Relaxed point defects in LaCu3Al4O12 (Im-3)

Each is one defect in a periodic cell, named by the atoms that it adds and removes. Nearby atoms may have rearranged, and its site needn't be the most stable one. Unless it was free, the lattice is the bulk crystal's, which may come from another functional.

One O vacancy (Al16Cu12La4O47, net moment 2 μB), relaxed in r2SCAN:
79
Lattice="7.18 7.18 0 0 -7.18 7.18 7.18 0 -7.18" pbc="T T T"
O 9.423 3.505 -5.836
O 12.009 3.595 -5.81
Al 9.233 1.674 -5.359
Al 12.545 5.412 -5.402
O 5.872 0.042 -5.072
O 8.488 0.042 -5.072
O 10.889 1.353 -4.808
O 10.735 5.802 -4.85
O 8.544 2.29 -3.682
Cu 7.18 -3.538 -3.594
Cu 7.18 0.049 -3.601
O 13.027 2.352 -3.567
La 10.791 3.603 -3.574
O 8.547 4.834 -3.582
O 12.974 4.898 -3.624
O 10.803 1.375 -2.309
O 10.759 5.8 -2.313
O 5.848 0.036 -2.177
O 8.512 0.036 -2.177
Al 5.408 -1.735 -1.821
Al 8.952 -1.735 -1.821
Al 5.371 1.767 -1.797
Al 8.989 1.767 -1.797
Al 12.598 1.802 -1.778
Al 8.976 5.37 -1.796
O 7.18 -2.114 -1.361
O 9.509 3.572 -1.379
O 12.066 3.604 -1.383
O 7.18 2.245 -1.302
O 7.18 4.967 -1.266
O 7.18 -5.027 -1.126
Cu 3.621 -3.602 -0.016
Cu 10.739 -3.602 -0.016
Cu 7.18 -3.49 -0.034
O 2.242 -1.292 -0.022
O 4.96 -1.293 0.019
O 9.4 -1.293 0.019
O 12.118 -1.292 -0.022
Cu 3.61 -0.019 -0.012
La 7.18 0.002 -0.028
Cu 10.75 -0.019 -0.012
O 2.239 1.268 0.004
O 4.956 1.272 0.023
O 9.404 1.272 0.023
O 12.121 1.268 0.004
Cu 7.18 3.597 -0.014
La 7.18 7.133 -0.008
O 4.937 -3.675 1.344
O 7.18 -2.192 1.303
O 7.18 2.24 1.256
O 7.18 4.953 1.264
O 2.351 -3.585 1.37
Al 5.127 -5.506 1.821
Al 1.815 -1.768 1.778
Al 5.42 -1.794 1.806
Al 8.94 -1.794 1.806
Al 5.431 1.811 1.803
Al 8.929 1.811 1.803
O 5.926 0.011 2.235
O 8.434 0.011 2.235
O 3.625 -1.378 2.33
O 3.472 -5.827 2.372
O 5.816 -4.89 3.498
O 1.333 -4.828 3.613
La 3.569 -3.577 3.606
Cu 7.18 -3.613 3.555
O 1.386 -2.282 3.556
O 5.813 -2.346 3.598
Cu 3.65 -0.02 3.622
Cu 7.18 -0.001 3.595
Cu 10.71 -0.02 3.622
O 3.557 -5.805 4.871
O 3.601 -1.38 4.867
O 5.905 -0.01 4.956
O 8.455 -0.01 4.956
Al 1.762 -5.378 5.402
Al 5.384 -1.81 5.384
O 2.294 -3.576 5.797
O 4.851 -3.608 5.801
